Relaxed crystal structures

CuZrTiS4 (Imma), relaxed in r2SCAN:
{"group": "Imma", "cell": {"a": 7.142, "b": 7.317, "c": 10.186}, "sites": [["Cu", "4e", 0, 0.25, 0.6311], ["Zr", "4a", 0, 0, 0], ["Ti", "4c", 0.25, 0.25, 0.25], ["S", "8h", 0, 0.014, 0.2516], ["S", "8i", 0.2495, 0.25, 0.4931]]}

CuZrTiS4 (Imma), relaxed in PBEsol:
{"group": "Imma", "cell": {"a": 7.056, "b": 7.213, "c": 10.077}, "sites": [["Cu", "4e", 0, 0.25, 0.6307], ["Zr", "4a", 0, 0, 0], ["Ti", "4c", 0.25, 0.25, 0.25], ["S", "8h", 0, 0.013, 0.2527], ["S", "8i", 0.2469, 0.25, 0.4926]]}

ZrTiCr4 (P-3m1), relaxed in r2SCAN:
{"group": "P-3m1", "cell": {"a": 5.006, "c": 7.983}, "sites": [["Zr", "2d", "1/3", "2/3", 0.0658], ["Ti", "2d", "1/3", "2/3", 0.4436], ["Cr", "1a", 0, 0, 0], ["Cr", "1b", 0, 0, 0.5], ["Cr", "6i", 0.1699, 0.8301, 0.7383]]}

ZrTiCr4 (P-3m1), relaxed in PBEsol:
{"group": "P-3m1", "cell": {"a": 4.931, "c": 7.866}, "sites": [["Zr", "2d", "1/3", "2/3", 0.0646], ["Ti", "2d", "1/3", "2/3", 0.444], ["Cr", "1a", 0, 0, 0], ["Cr", "1b", 0, 0, 0.5], ["Cr", "6i", 0.169, 0.831, 0.7404]]}

ZrTiNi2H6 (Amm2), relaxed in r2SCAN:
{"group": "Amm2", "cell": {"a": 4.22, "b": 3.411, "c": 10.196}, "sites": [["Zr", "2a", 0, 0, 0], ["Ti", "2b", 0.5, 0, 0.2815], ["Ni", "2a", 0, 0, 0.7132], ["Ni", "2b", 0.5, 0, 0.5744], ["H", "2a", 0, 0, 0.2148], ["H", "2b", 0.5, 0, 0.081], ["H", "4c", 0.2592, 0, 0.4478], ["H", "4c", 0.2692, 0, 0.8238]]}
